Relaxed structures: Li(110) on SrO(001) (rock salt structure)

The metal film is strained to fit the substrate, and the learned potential PET-MAD placed it. DFT then relaxed the substrate's upper half and the film's two nearest planes, with the rest of the film rigid.

The strained film alone (24 Li atoms), relaxed in r2SCAN+rVV10:
24
Lattice="3.6347 3.6347 0 -7.2695 7.2695 0 0 0 28.8146" pbc="T T F"
Li -0.006 3.659 14.988
Li -3.932 7.024 15.049
Li -0.249 7.277 15.028
Li -3.673 10.72 15.034
Li -1.823 1.868 16.538
Li -1.952 5.382 16.746
Li 1.711 1.73 16.763
Li -2.239 8.721 16.913
Li 0.016 3.704 18.063
Li 3.365 3.721 18.056
Li -4.12 6.817 18.084
Li 0.019 7.052 18.054
Li -1.259 2.438 20.378
Li 1.77 3.043 20.378
Li -3.682 4.861 20.378
Li -0.653 5.467 20.378
Li -6.105 7.284 20.378
Li -3.076 7.89 20.378
Li -0.048 1.226 22.834
Li -2.471 3.649 22.834
Li 0.558 4.255 22.834
Li -4.894 6.072 22.834
Li -1.865 6.678 22.834
Li -4.288 9.101 22.834

The substrate's slab alone (16 O and 16 Sr atoms), relaxed in r2SCAN+rVV10:
32
Lattice="3.6347 3.6347 0 -7.2695 7.2695 0 0 0 28.8146" pbc="T T F"
Sr 0 3.634 5.5
Sr 3.635 3.634 5.5
Sr -3.635 7.269 5.5
Sr 0 7.269 5.5
O 1.817 1.817 5.555
O -1.817 5.451 5.555
O 1.817 5.451 5.555
O -1.817 9.086 5.555
O 0 0 8.036
Sr -1.817 1.817 8.036
Sr 1.817 1.817 8.036
O -3.635 3.635 8.036
O 0 3.635 8.036
Sr -5.452 5.452 8.036
Sr -1.817 5.452 8.036
O -3.635 7.27 8.036
Sr 0 0 10.616
O -1.817 1.817 10.644
O 1.817 1.817 10.644
Sr -3.635 3.635 10.616
Sr 0 3.635 10.616
O -5.452 5.452 10.644
O -1.817 5.452 10.644
Sr -3.635 7.269 10.616
O 0 0 13.1
O -3.635 3.634 13.1
O 0 3.634 13.1
O -3.635 7.269 13.1
Sr -1.817 1.817 13.161
Sr 1.817 1.817 13.161
Sr -5.452 5.452 13.161
Sr -1.817 5.452 13.161

The strained film alone (24 Li atoms), relaxed in r2SCAN+rVV10:
24
Lattice="3.6347 3.6347 0 -7.2695 7.2695 0 0 0 28.8146" pbc="T T F"
Li -0.443 2.113 15.126
Li 2.586 2.719 15.126
Li -2.866 4.536 15.126
Li 0.163 5.142 15.126
Li -5.289 6.96 15.126
Li -2.26 7.565 15.126
Li 0.769 0.901 17.567
Li -1.654 3.324 17.567
Li 1.375 3.93 17.567
Li -4.077 5.747 17.567
Li -1.048 6.353 17.567
Li -3.471 8.776 17.567
Li -0.442 2.112 20.025
Li 2.587 2.717 20.025
Li -2.865 4.535 20.025
Li 0.164 5.141 20.025
Li -5.289 6.958 20.025
Li -2.26 7.564 20.025
Li 0.769 0.9 22.482
Li -1.654 3.323 22.482
Li 1.375 3.929 22.482
Li -4.077 5.746 22.482
Li -1.048 6.352 22.482
Li -3.471 8.775 22.482
